Relaxed structures: Pm-3m NdZn(110) on Pnma TiSi(110)

2 cells of NdZn(110) on 1 of TiSi(110), with [1-10] along [001]; the film is strained by +1.9% and −3.4% in the plane and +0.4% along its normal. The learned potential PET-MAD placed the film on the substrate, for up to three pairs of terminations. DFT then relaxed up to 6 Å on each side of the interface, with the rest of the substrate held and the rest of the film rigid, and the same atoms of each slab alone.

The interface (10 Nd, 16 Si, 16 Ti and 10 Zn atoms), relaxed in r2SCAN+rVV10:
52
Lattice="4.9881 0 0 0 7.4433 0 0 0 38.4" pbc="T T F"
Si 4.44 4.837 7.024
Ti 1.946 5.649 6.953
Si 1.782 0.673 7.249
Ti 4.365 7.326 7.903
Ti 0.637 2.788 8.33
Si 3.182 2.088 8.499
Si 0.682 5.229 9.013
Ti 3.116 4.489 9.386
Ti 1.85 7.371 9.831
Si 4.242 6.614 10.294
Si 1.804 2.362 10.528
Ti 4.354 1.622 10.932
Ti 0.635 4.475 11.439
Si 3.214 3.738 11.835
Si 0.722 6.939 12.105
Ti 3.133 6.191 12.523
Ti 1.855 1.627 12.993
Si 4.275 0.874 13.406
Si 1.778 4.091 13.708
Ti 4.352 3.349 14.082
Ti 0.624 6.214 14.598
Si 3.186 5.471 15.019
Si 0.737 1.236 15.252
Ti 3.138 0.488 15.706
Ti 1.877 3.371 16.17
Si 4.322 2.651 16.503
Si 1.743 5.787 16.963
Ti 4.31 5.089 17.279
Ti 0.565 0.508 17.666
Si 3.083 7.232 18.229
Si 0.642 2.967 18.502
Ti 3.116 2.258 18.58
Nd 1.723 5.2 20.021
Zn 4.29 7.048 20.267
Zn 4.229 3.523 20.649
Nd 1.578 1.348 20.832
Nd 4.15 5.543 23.024
Zn 1.599 3.674 23.147
Nd 4.123 1.77 23.196
Zn 1.631 7.196 23.415
Nd 1.687 1.647 25.775
Zn 4.181 3.508 25.775
Nd 1.687 5.369 25.775
Zn 4.181 7.229 25.775
Nd 4.181 1.64 28.337
Nd 4.181 5.362 28.337
Zn 1.687 3.509 28.801
Zn 1.687 7.231 28.801
Zn 4.183 3.512 30.848
Zn 4.183 7.233 30.848
Nd 1.688 1.653 31.308
Nd 1.688 5.374 31.308

The strained slab of Pm-3m NdZn(110) alone (10 Nd and 10 Zn atoms), relaxed in r2SCAN+rVV10:
20
Lattice="4.9881 0 0 0 7.4433 0 0 0 25.6" pbc="T T F"
Nd 1.584 1.53 7.67
Zn 4.078 3.39 7.747
Nd 1.584 5.251 7.67
Zn 4.078 7.112 7.747
Zn 1.583 3.39 10.134
Zn 1.583 7.112 10.134
Nd 4.077 1.529 10.217
Nd 4.077 5.25 10.217
Nd 1.583 1.53 12.782
Zn 4.077 3.391 12.782
Nd 1.583 5.252 12.782
Zn 4.077 7.112 12.782
Nd 4.078 1.523 15.345
Nd 4.078 5.245 15.345
Zn 1.584 3.392 15.809
Zn 1.584 7.114 15.809
Zn 4.08 3.395 17.855
Zn 4.08 7.117 17.855
Nd 1.585 1.536 18.316
Nd 1.585 5.257 18.316

The interface (10 Nd, 16 Si, 16 Ti and 10 Zn atoms), relaxed in r2SCAN+rVV10:
52
Lattice="4.9881 0 0 0 7.4433 0 0 0 38.4" pbc="T T F"
Si 1.836 0.611 6.73
Ti 4.349 0.014 7.347
Ti 0.602 2.746 7.848
Si 3.133 2.145 7.93
Si 0.633 5.261 8.201
Ti 3.092 4.509 8.859
Ti 1.853 7.362 9.258
Si 4.268 6.593 9.677
Si 1.816 2.371 9.982
Ti 4.36 1.622 10.355
Ti 0.645 4.509 10.797
Si 3.232 3.751 11.263
Si 0.725 6.955 11.53
Ti 3.129 6.202 11.95
Ti 1.855 1.627 12.402
Si 4.266 0.879 12.819
Si 1.772 4.101 13.098
Ti 4.349 3.353 13.515
Ti 0.651 6.24 13.975
Si 3.226 5.484 14.385
Si 0.73 1.285 14.662
Ti 3.154 0.513 15.142
Ti 1.869 3.401 15.613
Si 4.296 2.647 16.028
Si 1.835 5.891 16.225
Ti 4.404 5.162 16.624
Ti 0.646 0.52 17.026
Si 3.167 7.218 17.75
Si 0.698 2.837 18.047
Ti 3.128 2.272 18.31
Ti 1.908 5.003 18.538
Si 4.338 4.563 19.038
Nd 0.359 7.139 20.114
Zn 3.013 1.395 21.072
Nd 0.539 3.07 21.132
Zn 2.986 5.029 21.093
Zn 4.983 5.242 23.214
Zn 0.004 1.119 23.403
Nd 2.526 6.906 23.375
Nd 2.619 3.194 23.658
Zn 2.614 1.291 26.09
Nd 0.12 3.152 26.09
Zn 2.614 5.013 26.09
Nd 0.12 6.873 26.09
Nd 2.615 3.145 28.653
Nd 2.615 6.867 28.653
Zn 0.12 1.292 29.117
Zn 0.12 5.014 29.117
Zn 2.617 1.295 31.163
Zn 2.617 5.017 31.163
Nd 0.122 3.158 31.624
Nd 0.122 6.879 31.624
